Relaxed point defects in SiC (P3m1)

Each is one defect in a periodic cell, named by the atoms that it adds and removes. Nearby atoms may have rearranged, and its site needn't be the most stable one. Unless it was free, the lattice is the bulk crystal's, which may come from another functional.

Fe in place of one Si atom (C90FeSi89, charge -4, atomic moments summing to 3.4 μB), loosely relaxed in r2SCAN:
180
Lattice="9.2341 0 0 4.6171 7.997 0 0 0 25.182" pbc="T T T"
C 3.079 0.006 1.888
C 6.157 0.005 1.89
C 9.235 0.006 1.888
C 4.618 2.671 1.887
C 7.696 2.672 1.887
C 10.774 2.671 1.888
C 6.157 5.337 1.888
C 9.236 5.338 1.89
C 12.312 5.338 1.89
Si 3.082 1.792 2.507
Si 6.159 1.792 2.507
Si 9.237 1.792 2.507
Si 4.62 4.458 2.507
Si 7.698 4.458 2.506
Si 10.777 4.458 2.509
Si 6.159 7.123 2.507
Si 9.238 7.124 2.509
Si 12.315 7.123 2.509
C 3.083 1.828 4.41
C 6.161 1.828 4.41
C 9.24 1.828 4.41
C 4.622 4.493 4.41
C 7.7 4.494 4.409
C 10.778 4.493 4.411
C 6.161 7.159 4.41
C 9.239 7.159 4.411
C 12.317 7.159 4.411
Si 3.08 0.042 5.03
Si 6.159 0.043 5.03
Si 9.237 0.042 5.029
Si 4.62 2.708 5.03
Si 7.698 2.708 5.029
Si 10.776 2.707 5.03
Si 6.159 5.373 5.029
Si 9.236 5.373 5.03
Si 12.315 5.373 5.03
C 3.079 0.015 6.922
C 6.157 0.016 6.922
C 9.236 0.015 6.922
C 4.618 2.681 6.922
C 7.696 2.681 6.922
C 10.774 2.681 6.923
C 6.157 5.346 6.922
C 9.235 5.346 6.923
C 12.313 5.347 6.923
Si 1.538 0.898 7.549
Si 4.615 0.898 7.549
Si 7.694 0.899 7.548
Si 3.077 3.563 7.549
Si 6.155 3.564 7.549
Si 9.233 3.563 7.549
Si 4.617 6.23 7.548
Si 7.693 6.229 7.549
Si 10.772 6.229 7.548
C 1.537 0.877 9.444
C 4.614 0.877 9.443
C 7.694 0.877 9.442
C 3.076 3.542 9.444
C 6.155 3.543 9.445
C 9.232 3.541 9.443
C 4.616 6.208 9.443
C 7.692 6.208 9.443
C 10.772 6.208 9.442
Si 1.54 2.658 10.075
Si 4.618 2.658 10.074
Si 7.696 2.658 10.075
Si 3.08 5.324 10.07
Si 6.157 5.324 10.075
Si 9.234 5.324 10.069
Si 4.618 7.99 10.074
Si 7.695 7.99 10.075
Si 10.775 7.991 10.069
C 6.16 0.004 11.944
C 3.084 5.332 11.946
C 9.235 5.331 11.944
C 0.004 0.001 11.953
C 3.081 0 11.953
C 1.542 2.666 11.954
C 4.621 2.667 11.955
C 7.7 2.666 11.956
C 6.16 5.332 11.956
Si 3.084 1.779 12.601
Si 6.163 1.778 12.596
Si 9.241 1.778 12.604
Si 4.622 4.446 12.597
Si 7.703 4.446 12.597
Si 10.779 4.451 12.588
Si 6.161 7.112 12.602
Si 9.245 7.109 12.588
Si 12.315 7.11 12.592
C 3.087 1.778 14.478
C 6.165 1.781 14.482
C 9.245 1.778 14.482
C 4.626 4.446 14.483
C 7.704 4.446 14.483
C 10.782 4.459 14.455
C 6.165 7.112 14.479
C 9.252 7.109 14.456
C 12.316 7.111 14.463
Si 1.546 2.678 15.126
Si 4.618 2.662 15.121
Si 7.707 2.661 15.122
Si 6.162 5.339 15.122
Si 9.244 5.337 15.118
Si 12.314 5.337 15.118
Si 4.622 7.99 15.148
Si 7.707 7.989 15.137
Si 10.779 7.991 15.118
C 10.778 2.778 16.942
C 7.783 7.94 16.949
C 4.622 2.66 17.001
C 7.699 2.659 16.999
C 3.084 5.325 16.999
C 6.16 5.323 16.999
C 9.232 5.324 16.999
C 13.771 7.939 16.964
C 10.776 7.995 16.998
Si 4.601 0.861 17.61
Si 7.714 0.864 17.611
Si 3.06 3.542 17.611
Si 6.159 3.544 17.619
Si 9.257 3.536 17.608
Si 4.616 6.234 17.607
Si 7.696 6.241 17.603
Si 10.77 6.209 17.616
Fe 1.549 0.92 17.681
C 4.609 0.874 19.511
C 7.69 0.873 19.513
C 3.074 3.531 19.511
C 6.153 3.536 19.511
C 9.23 3.533 19.511
C 4.615 6.2 19.511
C 7.688 6.204 19.509
C 10.769 6.201 19.512
C 1.529 0.863 19.678
Si 3.055 1.745 20.15
Si 6.148 1.75 20.135
Si 4.605 4.423 20.135
Si 7.695 4.426 20.134
Si 10.767 4.416 20.136
Si 9.222 7.091 20.135
Si 12.31 7.09 20.136
Si 9.236 1.749 20.154
Si 6.148 7.096 20.158
C 6.147 1.753 22.037
C 4.608 4.418 22.037
C 7.688 4.419 22.037
C 10.766 4.418 22.039
C 9.226 7.086 22.039
C 12.305 7.085 22.04
C 3.082 1.76 22.062
C 9.211 1.761 22.064
C 6.147 7.066 22.067
Si 1.533 0.867 22.657
Si 4.612 0.871 22.67
Si 7.687 0.871 22.671
Si 3.075 3.532 22.67
Si 6.151 3.534 22.661
Si 9.226 3.534 22.67
Si 4.612 6.195 22.672
Si 7.69 6.197 22.671
Si 10.767 6.199 22.664
C 1.536 0.873 24.555
C 4.616 0.872 24.559
C 7.689 0.872 24.559
C 3.075 3.542 24.559
C 6.154 3.54 24.55
C 9.232 3.543 24.558
C 4.611 6.203 24.559
C 7.696 6.203 24.559
C 10.771 6.205 24.554
Si 1.538 2.655 25.174
Si 4.617 2.656 25.175
Si 7.695 2.656 25.175
Si 3.076 5.322 25.179
Si 6.156 5.322 25.176
Si 9.234 5.322 25.178
Si 4.617 7.987 25.176
Si 7.693 7.987 25.175
Si 10.772 7.986 25.179

Ga in place of one Si atom (C90GaSi89, charge -1), relaxed in r2SCAN:
180
Lattice="9.2341 0 0 4.6171 7.997 0 0 0 25.182" pbc="T T T"
Si 3.074 0.002 0.001
Si 6.16 0.002 0
Si 1.548 2.672 0.004
Si 7.685 2.673 0.005
Si 9.234 5.328 0.001
Si 4.618 7.985 0.004
C 1.618 2.713 1.845
C 7.616 2.719 1.848
C 4.622 7.903 1.847
C 3.079 0.004 1.885
C 6.159 0.003 1.885
C 4.619 2.664 1.881
C 6.159 5.336 1.882
C 9.236 5.331 1.885
C 12.311 5.336 1.883
Si 3.078 1.796 2.5
Si 6.162 1.797 2.501
Ga 9.235 1.779 2.517
Si 4.622 4.447 2.503
Si 7.687 4.437 2.501
Si 10.788 4.436 2.5
Si 6.145 7.109 2.501
Si 9.238 7.112 2.51
Si 12.331 7.108 2.5
C 3.081 1.784 4.407
C 6.163 1.786 4.409
C 4.622 4.448 4.407
C 7.698 4.445 4.409
C 10.779 4.445 4.408
C 6.158 7.114 4.409
C 9.238 7.113 4.41
C 12.32 7.114 4.408
C 9.239 1.782 4.523
Si 3.076 0.005 5.022
Si 6.161 0.004 5.02
Si 9.236 0.013 5.043
Si 4.618 2.667 5.025
Si 7.706 2.664 5.043
Si 10.767 2.663 5.042
Si 3.079 5.334 5.025
Si 6.158 5.335 5.025
Si 9.236 5.329 5.021
C 3.079 0.002 6.923
C 6.158 0.002 6.921
C 1.549 2.673 6.941
C 4.618 2.669 6.925
C 7.687 2.673 6.943
C 3.08 5.332 6.926
C 6.157 5.332 6.926
C 9.235 5.332 6.922
C 4.618 7.988 6.942
Si 4.616 0.889 7.547
Si 7.694 6.219 7.547
Si 10.772 6.219 7.546
Si 1.537 0.889 7.551
Si 7.694 0.889 7.552
Si 3.079 3.554 7.556
Si 6.152 3.554 7.557
Si 9.233 3.553 7.552
Si 4.616 6.217 7.555
C 1.536 0.886 9.454
C 4.614 0.887 9.451
C 7.692 0.887 9.455
C 3.077 3.554 9.457
C 6.151 3.554 9.458
C 9.231 3.553 9.454
C 4.615 6.215 9.456
C 7.692 6.218 9.451
C 10.77 6.218 9.45
Si 0 0 10.071
Si 3.078 0.001 10.069
Si 6.156 0.001 10.069
Si 1.539 2.667 10.07
Si 4.617 2.667 10.072
Si 7.694 2.667 10.071
Si 3.079 5.332 10.071
Si 6.155 5.332 10.073
Si 9.234 5.332 10.069
C 0.001 0.002 11.964
C 3.079 0.002 11.962
C 6.156 0.002 11.963
C 1.54 2.667 11.963
C 4.618 2.667 11.964
C 7.696 2.667 11.964
C 3.078 5.333 11.964
C 6.158 5.333 11.965
C 9.235 5.333 11.963
Si 3.082 1.781 12.591
Si 6.159 1.781 12.591
Si 9.238 1.781 12.591
Si 4.621 4.447 12.591
Si 7.699 4.447 12.591
Si 10.777 4.447 12.591
Si 6.16 7.113 12.591
Si 9.238 7.112 12.591
Si 12.316 7.112 12.591
C 3.084 1.783 14.487
C 6.162 1.783 14.487
C 9.24 1.783 14.487
C 4.623 4.449 14.487
C 7.701 4.449 14.487
C 10.779 4.449 14.487
C 6.162 7.114 14.487
C 9.24 7.114 14.488
C 12.318 7.114 14.487
Si 0.003 0.004 15.111
Si 3.081 0.004 15.111
Si 6.16 0.003 15.111
Si 1.542 2.669 15.111
Si 4.62 2.669 15.111
Si 7.699 2.669 15.11
Si 3.081 5.334 15.111
Si 6.159 5.335 15.111
Si 9.238 5.334 15.111
C 0.002 0.003 16.997
C 3.08 0.002 16.998
C 6.158 0.002 16.999
C 1.541 2.668 16.997
C 4.619 2.668 16.998
C 7.697 2.668 16.997
C 3.08 5.334 16.998
C 6.158 5.334 16.998
C 9.236 5.334 16.999
Si 1.538 0.889 17.627
Si 4.616 0.888 17.627
Si 7.695 0.889 17.626
Si 3.077 3.554 17.626
Si 6.156 3.554 17.626
Si 9.233 3.554 17.627
Si 4.616 6.221 17.626
Si 7.695 6.22 17.628
Si 10.772 6.22 17.628
C 1.536 0.887 19.51
C 4.615 0.886 19.51
C 7.693 0.887 19.51
C 3.075 3.552 19.508
C 6.154 3.552 19.508
C 9.232 3.552 19.51
C 4.614 6.219 19.508
C 7.693 6.218 19.511
C 10.771 6.218 19.511
Si 3.073 1.773 20.147
Si 6.152 1.773 20.146
Si 9.229 1.773 20.149
Si 4.612 4.439 20.141
Si 7.691 4.439 20.146
Si 10.768 4.439 20.147
Si 6.151 7.105 20.147
Si 9.229 7.104 20.148
Si 12.307 7.105 20.147
C 3.071 1.771 22.034
C 6.148 1.771 22.034
C 9.227 1.771 22.037
C 4.61 4.436 22.02
C 7.687 4.437 22.033
C 10.766 4.436 22.034
C 6.149 7.102 22.035
C 9.227 7.102 22.037
C 12.305 7.103 22.035
Si 1.535 0.885 22.67
Si 4.613 0.885 22.669
Si 7.69 0.886 22.671
Si 3.078 3.553 22.661
Si 6.147 3.553 22.661
Si 9.229 3.551 22.671
Si 4.612 6.21 22.66
Si 7.69 6.215 22.668
Si 10.769 6.216 22.668
C 1.535 0.887 24.549
C 7.694 0.888 24.549
C 3.08 3.555 24.532
C 6.148 3.555 24.531
C 9.231 3.552 24.549
C 4.614 6.211 24.531
C 7.692 6.218 24.55
C 10.77 6.217 24.55
C 4.614 0.886 24.55
Si 4.617 2.67 25.176
Si 3.082 5.33 25.178
Si 6.153 5.33 25.178

Ga in place of one Si atom (C90GaSi89, charge +1), relaxed in r2SCAN:
180
Lattice="9.2341 0 0 4.6171 7.997 0 0 0 25.182" pbc="T T T"
C 1.65 2.736 1.832
C 7.625 2.731 1.835
C 4.631 7.908 1.839
C 3.08 0.001 1.885
C 6.161 0.005 1.884
C 4.627 2.674 1.877
C 3.087 5.339 1.878
C 6.157 5.335 1.88
C 9.234 5.336 1.884
Si 3.079 1.768 2.53
Si 6.162 1.777 2.525
Ga 9.21 1.759 2.539
Si 4.619 4.447 2.524
Si 7.68 4.443 2.517
Si 10.769 4.452 2.528
Si 6.144 7.098 2.516
Si 9.234 7.11 2.523
Si 12.317 7.111 2.522
C 3.089 1.786 4.418
C 6.173 1.788 4.414
C 4.628 4.451 4.415
C 7.705 4.452 4.413
C 10.784 4.452 4.417
C 6.166 7.116 4.413
C 9.247 7.118 4.414
C 12.328 7.12 4.415
C 9.25 1.787 4.513
Si 3.087 0.006 5.045
Si 6.17 0.01 5.045
Si 4.63 2.675 5.048
Si 3.091 5.341 5.047
Si 6.167 5.34 5.046
Si 9.242 5.339 5.044
Si 0.017 0.014 5.063
Si 1.547 2.675 5.067
Si 7.715 2.678 5.061
C 3.086 0.005 6.929
C 6.165 0.006 6.93
C 1.557 2.677 6.946
C 4.626 2.672 6.932
C 7.697 2.676 6.944
C 3.088 5.337 6.932
C 6.163 5.336 6.931
C 9.242 5.337 6.929
C 4.626 7.994 6.945
Si 1.546 0.893 7.571
Si 4.624 0.892 7.565
Si 7.703 0.893 7.568
Si 3.088 3.561 7.575
Si 6.161 3.56 7.573
Si 9.241 3.56 7.57
Si 4.624 6.222 7.573
Si 7.701 6.223 7.565
Si 10.78 6.224 7.565
C 1.543 0.89 9.46
C 4.62 0.89 9.456
C 7.697 0.89 9.458
C 3.084 3.557 9.462
C 6.157 3.557 9.46
C 9.237 3.557 9.459
C 4.62 6.219 9.461
C 7.697 6.221 9.456
C 10.776 6.221 9.456
Si 0.004 0.003 10.083
Si 3.083 0.003 10.083
Si 6.161 0.003 10.083
Si 1.544 2.669 10.084
Si 4.622 2.669 10.085
Si 7.699 2.669 10.083
Si 3.083 5.335 10.086
Si 6.16 5.334 10.086
Si 9.239 5.335 10.083
C 0.003 0.003 11.967
C 3.082 0.003 11.967
C 6.159 0.003 11.967
C 1.542 2.669 11.967
C 4.621 2.668 11.968
C 7.698 2.669 11.967
C 3.08 5.335 11.968
C 6.16 5.335 11.968
C 9.237 5.335 11.967
Si 3.082 1.781 12.598
Si 6.161 1.781 12.599
Si 9.238 1.781 12.598
Si 4.621 4.447 12.598
Si 7.7 4.447 12.599
Si 10.777 4.448 12.598
Si 6.16 7.113 12.598
Si 9.238 7.113 12.599
Si 12.316 7.113 12.598
C 3.081 1.781 14.489
C 6.159 1.781 14.49
C 9.237 1.782 14.488
C 4.62 4.447 14.489
C 7.698 4.447 14.49
C 10.776 4.447 14.489
C 6.159 7.113 14.489
C 9.237 7.113 14.49
C 12.315 7.113 14.489
Si 0.001 0.003 15.112
Si 3.079 0.003 15.113
Si 6.157 0.003 15.113
Si 1.54 2.668 15.112
Si 4.618 2.668 15.112
Si 7.697 2.668 15.112
Si 3.079 5.334 15.112
Si 6.157 5.334 15.112
Si 9.235 5.334 15.113
C 3.073 0 17
C 6.151 0 16.999
C 9.229 0 16.998
C 4.611 2.665 16.999
C 7.69 2.665 16.998
C 10.767 2.665 16.998
C 6.151 5.331 16.999
C 9.229 5.331 16.999
C 12.307 5.331 16.998
Si 1.531 0.886 17.622
Si 4.609 0.886 17.622
Si 7.687 0.886 17.621
Si 3.069 3.551 17.62
Si 6.148 3.551 17.62
Si 9.226 3.551 17.621
Si 4.609 6.218 17.62
Si 7.687 6.217 17.621
Si 10.765 6.217 17.621
C 1.526 0.883 19.51
C 4.604 0.883 19.51
C 7.683 0.883 19.509
C 3.064 3.548 19.507
C 6.144 3.548 19.507
C 9.221 3.549 19.509
C 4.604 6.215 19.507
C 7.683 6.215 19.509
C 10.76 6.215 19.509
Si 3.063 1.768 20.135
Si 6.141 1.768 20.135
Si 9.219 1.77 20.136
Si 4.601 4.435 20.128
Si 7.68 4.436 20.134
Si 10.757 4.436 20.134
Si 6.141 7.101 20.135
Si 9.219 7.101 20.136
Si 12.296 7.102 20.135
C 3.059 1.766 22.032
C 6.138 1.765 22.031
C 9.216 1.767 22.033
C 4.598 4.433 22.017
C 7.676 4.434 22.03
C 10.754 4.433 22.03
C 6.138 7.098 22.031
C 9.216 7.098 22.034
C 12.293 7.099 22.031
Si 3.062 3.547 22.64
Si 6.134 3.547 22.642
Si 4.599 6.206 22.644
Si 1.522 0.879 22.654
Si 4.601 0.879 22.654
Si 7.679 0.88 22.655
Si 9.216 3.546 22.651
Si 7.677 6.211 22.655
Si 10.757 6.211 22.653
C 1.529 0.882 24.546
C 4.606 0.882 24.547
C 7.684 0.884 24.545
C 3.077 3.555 24.528
C 6.137 3.554 24.523
C 9.222 3.553 24.543
C 4.606 6.206 24.526
C 7.682 6.214 24.548
C 10.761 6.216 24.547
Si 4.607 2.659 25.166
Si 7.671 2.665 25.166
Si 10.764 2.662 25.161
Si 6.141 5.323 25.171
Si 9.223 5.326 25.176
Si 12.301 5.327 25.168
Si 7.683 7.992 25.176
Si 10.766 7.994 25.174
Si 13.837 7.978 25.169

Ga in place of one Si atom (C90GaSi89, atomic moments summing to 0.6 μB), relaxed in r2SCAN:
180
Lattice="9.2341 0 0 4.6171 7.997 0 0 0 25.182" pbc="T T T"
C 1.645 2.732 1.83
C 7.622 2.73 1.836
C 4.631 7.906 1.839
C 6.162 0.003 1.884
C 4.622 2.672 1.877
C 3.083 5.336 1.877
C 6.157 5.334 1.879
C 9.233 5.335 1.882
C 7.696 7.996 1.883
Si 3.082 1.769 2.525
Si 6.163 1.78 2.519
Ga 9.214 1.761 2.536
Si 4.621 4.449 2.518
Si 7.682 4.445 2.512
Si 10.772 4.454 2.522
Si 6.146 7.099 2.512
Si 9.237 7.111 2.518
Si 12.323 7.11 2.516
C 3.084 1.783 4.414
C 6.167 1.785 4.412
C 4.623 4.448 4.412
C 7.701 4.448 4.411
C 10.779 4.448 4.413
C 6.161 7.113 4.411
C 9.242 7.115 4.411
C 12.323 7.116 4.411
C 9.244 1.784 4.514
Si 3.08 0.002 5.037
Si 6.164 0.005 5.038
Si 4.623 2.671 5.04
Si 3.083 5.337 5.04
Si 6.161 5.335 5.039
Si 9.236 5.334 5.037
Si 0.009 0.011 5.056
Si 7.708 2.672 5.056
Si 10.774 2.669 5.059
C 3.081 0.003 6.926
C 6.161 0.004 6.926
C 1.552 2.674 6.943
C 4.621 2.67 6.929
C 7.691 2.674 6.942
C 3.083 5.334 6.928
C 6.158 5.333 6.928
C 9.238 5.334 6.926
C 4.621 7.99 6.942
Si 1.54 0.89 7.563
Si 4.618 0.89 7.557
Si 7.698 0.89 7.562
Si 3.082 3.557 7.566
Si 6.156 3.557 7.566
Si 9.235 3.555 7.563
Si 4.619 6.22 7.566
Si 7.695 6.22 7.557
Si 10.775 6.221 7.557
C 1.539 0.888 9.456
C 4.616 0.888 9.452
C 7.693 0.888 9.456
C 3.08 3.555 9.458
C 6.153 3.555 9.458
C 9.233 3.555 9.456
C 4.616 6.217 9.458
C 7.694 6.219 9.452
C 10.773 6.219 9.452
Si 0.002 0.001 10.076
Si 3.08 0.002 10.076
Si 6.158 0.002 10.076
Si 1.542 2.668 10.076
Si 4.619 2.668 10.079
Si 7.696 2.668 10.076
Si 3.08 5.333 10.079
Si 6.157 5.333 10.079
Si 9.236 5.333 10.076
C 0.002 0.002 11.963
C 3.08 0.002 11.964
C 6.158 0.002 11.964
C 1.541 2.668 11.964
C 4.62 2.667 11.965
C 7.697 2.668 11.964
C 3.079 5.334 11.965
C 6.159 5.334 11.965
C 9.236 5.334 11.964
Si 3.082 1.782 12.593
Si 6.161 1.781 12.594
Si 9.239 1.781 12.592
Si 4.621 4.447 12.593
Si 7.7 4.447 12.593
Si 10.777 4.447 12.593
Si 6.161 7.113 12.593
Si 9.239 7.113 12.593
Si 12.317 7.113 12.594
C 3.084 1.783 14.486
C 6.162 1.783 14.487
C 9.24 1.783 14.486
C 4.623 4.449 14.487
C 7.701 4.449 14.486
C 10.779 4.449 14.486
C 6.162 7.114 14.486
C 9.24 7.114 14.487
C 12.318 7.115 14.487
Si 0.004 0.004 15.109
Si 3.081 0.003 15.11
Si 6.159 0.003 15.11
Si 1.542 2.669 15.108
Si 4.62 2.669 15.109
Si 7.699 2.669 15.109
Si 3.081 5.335 15.109
Si 6.16 5.335 15.109
Si 9.237 5.334 15.109
C 0.001 0.002 16.996
C 3.079 0.002 16.997
C 6.157 0.002 16.998
C 1.539 2.667 16.996
C 4.618 2.667 16.997
C 7.696 2.667 16.996
C 3.079 5.333 16.997
C 6.157 5.333 16.997
C 9.235 5.333 16.997
Si 1.537 0.888 17.622
Si 4.615 0.888 17.622
Si 7.694 0.888 17.622
Si 3.075 3.553 17.62
Si 6.155 3.553 17.621
Si 9.232 3.553 17.621
Si 4.615 6.22 17.621
Si 7.693 6.219 17.622
Si 10.771 6.219 17.622
C 1.534 0.886 19.509
C 4.613 0.885 19.509
C 7.691 0.886 19.51
C 3.072 3.551 19.506
C 6.152 3.551 19.507
C 9.229 3.551 19.509
C 4.613 6.218 19.507
C 7.691 6.217 19.509
C 10.769 6.217 19.509
Si 3.071 1.771 20.138
Si 6.149 1.771 20.139
Si 9.227 1.772 20.14
Si 4.609 4.438 20.131
Si 7.688 4.438 20.137
Si 10.766 4.438 20.137
Si 6.15 7.104 20.138
Si 9.227 7.103 20.139
Si 12.305 7.104 20.139
C 3.069 1.768 22.032
C 6.147 1.769 22.032
C 9.224 1.77 22.034
C 4.606 4.436 22.017
C 7.685 4.436 22.031
C 10.763 4.436 22.031
C 6.147 7.101 22.032
C 9.224 7.101 22.035
C 12.302 7.102 22.032
Si 3.073 3.551 22.644
Si 6.144 3.551 22.646
Si 4.609 6.21 22.647
Si 1.532 0.882 22.657
Si 4.61 0.883 22.657
Si 7.688 0.883 22.66
Si 9.226 3.55 22.655
Si 7.687 6.214 22.657
Si 10.766 6.215 22.657
C 1.535 0.883 24.546
C 4.612 0.884 24.548
C 7.69 0.885 24.547
C 3.082 3.556 24.528
C 6.142 3.555 24.525
C 9.227 3.554 24.544
C 4.611 6.209 24.526
C 7.688 6.216 24.548
C 10.767 6.218 24.548
Si 6.155 0 25.175
Si 1.54 2.667 25.158
Si 4.615 2.664 25.165
Si 7.68 2.67 25.167
Si 6.148 5.327 25.171
Si 9.231 5.33 25.175
Si 12.31 5.33 25.167
Si 4.613 7.982 25.17
Si 7.691 7.995 25.175

In in place of one Si atom (C90InSi89, charge -1), loosely relaxed in r2SCAN:
180
Lattice="9.2341 0 0 4.6171 7.997 0 0 0 25.182" pbc="T T T"
Si 3.074 0.001 0
Si 6.158 0.002 -0.001
Si 9.233 5.327 0
C 1.696 2.759 1.803
C 7.535 2.771 1.804
C 4.626 7.805 1.804
C 3.076 0.005 1.887
C 6.164 0.006 1.888
C 4.618 2.664 1.881
C 6.161 5.335 1.881
C 9.236 5.33 1.887
C 12.311 5.335 1.881
Si 3.092 1.804 2.495
Si 6.148 1.808 2.496
In 9.231 1.776 2.53
Si 4.622 4.448 2.502
Si 7.675 4.447 2.497
Si 10.801 4.445 2.495
Si 6.148 7.092 2.498
Si 9.24 7.115 2.51
Si 12.332 7.09 2.496
C 3.08 1.789 4.41
C 6.168 1.79 4.41
C 7.701 4.444 4.412
C 10.782 4.444 4.41
C 4.624 4.45 4.41
C 6.157 7.117 4.413
C 9.242 7.116 4.411
C 12.326 7.116 4.41
C 9.241 1.784 4.649
Si 3.078 0.007 5.023
Si 6.165 0.007 5.022
Si 4.621 2.671 5.028
Si 3.082 5.335 5.028
Si 6.16 5.336 5.029
Si 9.238 5.331 5.023
Si 0.004 0.003 5.078
Si 1.543 2.671 5.076
Si 7.699 2.671 5.077
C 3.078 0.003 6.925
C 6.159 0.003 6.925
C 4.618 2.671 6.931
C 3.082 5.332 6.931
C 6.155 5.332 6.932
C 9.236 5.332 6.925
C 1.558 2.678 6.966
C 7.677 2.679 6.967
C 4.619 7.977 6.968
Si 1.537 0.888 7.563
Si 4.616 0.89 7.55
Si 7.694 0.888 7.563
Si 3.082 3.557 7.571
Si 6.149 3.557 7.571
Si 9.233 3.554 7.563
Si 4.615 6.213 7.571
Si 7.693 6.219 7.551
Si 10.773 6.219 7.551
C 1.536 0.885 9.462
C 4.612 0.887 9.455
C 7.689 0.885 9.462
C 3.079 3.554 9.468
C 6.146 3.554 9.468
C 9.229 3.553 9.462
C 4.612 6.21 9.468
C 7.69 6.216 9.455
C 10.769 6.216 9.455
Si 3.077 -0.001 10.074
Si 6.154 -0.001 10.074
Si 1.539 2.666 10.075
Si 4.615 2.666 10.081
Si 7.692 2.666 10.075
Si 3.077 5.33 10.082
Si 6.153 5.33 10.081
Si 9.233 5.331 10.074
Si 4.615 7.995 10.075
C 0.001 0.002 11.966
C 3.08 0.002 11.966
C 6.156 0.002 11.966
C 1.541 2.668 11.967
C 4.618 2.666 11.97
C 7.696 2.668 11.966
C 6.159 5.334 11.97
C 9.235 5.335 11.966
C 12.312 5.334 11.97
Si 3.082 1.781 12.594
Si 6.161 1.781 12.594
Si 9.238 1.782 12.592
Si 4.621 4.447 12.595
Si 7.7 4.447 12.594
Si 10.776 4.447 12.594
Si 6.16 7.114 12.594
Si 9.238 7.113 12.594
Si 12.316 7.114 12.594
C 3.085 1.784 14.488
C 6.164 1.784 14.488
C 9.242 1.784 14.486
C 4.625 4.45 14.488
C 7.703 4.45 14.488
C 10.78 4.45 14.488
C 6.164 7.116 14.488
C 9.242 7.116 14.489
C 12.32 7.116 14.488
Si 0.005 0.005 15.109
Si 3.083 0.005 15.111
Si 6.161 0.005 15.111
Si 1.543 2.67 15.11
Si 4.622 2.67 15.11
Si 7.701 2.67 15.109
Si 3.083 5.336 15.11
Si 6.161 5.337 15.11
Si 9.239 5.336 15.111
C 0.002 0.003 16.994
C 3.08 0.002 16.997
C 6.159 0.002 16.996
C 1.541 2.668 16.994
C 4.619 2.668 16.995
C 7.698 2.668 16.993
C 3.08 5.334 16.996
C 6.159 5.334 16.995
C 9.237 5.334 16.997
Si 1.538 0.889 17.623
Si 4.617 0.888 17.623
Si 7.695 0.889 17.622
Si 3.076 3.553 17.621
Si 6.157 3.553 17.621
Si 9.233 3.553 17.622
Si 4.617 6.222 17.621
Si 7.695 6.22 17.623
Si 10.773 6.22 17.623
C 1.535 0.886 19.505
C 4.614 0.885 19.505
C 7.692 0.886 19.504
C 3.073 3.55 19.5
C 6.155 3.55 19.5
C 9.231 3.551 19.505
C 4.614 6.219 19.5
C 7.692 6.217 19.505
C 10.77 6.217 19.505
Si 3.072 1.771 20.141
Si 6.15 1.771 20.141
Si 9.228 1.772 20.143
Si 4.611 4.438 20.127
Si 7.69 4.438 20.141
Si 10.767 4.438 20.141
Si 6.151 7.104 20.141
Si 9.228 7.103 20.144
Si 12.306 7.104 20.141
C 3.07 1.769 22.027
C 6.147 1.769 22.026
C 9.225 1.77 22.031
C 4.608 4.435 21.997
C 7.686 4.436 22.027
C 10.764 4.436 22.027
C 6.148 7.101 22.027
C 9.225 7.101 22.032
C 12.303 7.101 22.027
Si 3.081 3.554 22.646
Si 6.14 3.554 22.645
Si 4.611 6.204 22.645
Si 1.534 0.883 22.665
Si 4.611 0.884 22.664
Si 7.689 0.883 22.665
Si 9.228 3.55 22.665
Si 7.688 6.214 22.665
Si 10.768 6.214 22.664
C 1.535 0.886 24.544
C 4.613 0.886 24.547
C 7.692 0.886 24.544
C 3.086 3.558 24.509
C 6.139 3.559 24.507
C 9.23 3.552 24.544
C 4.613 6.201 24.508
C 7.691 6.216 24.548
C 10.77 6.217 24.548
Si 1.56 2.679 25.165
Si 4.616 2.672 25.171
Si 7.669 2.681 25.164
Si 3.083 5.327 25.172
Si 6.149 5.327 25.173
Si 4.618 7.967 25.164
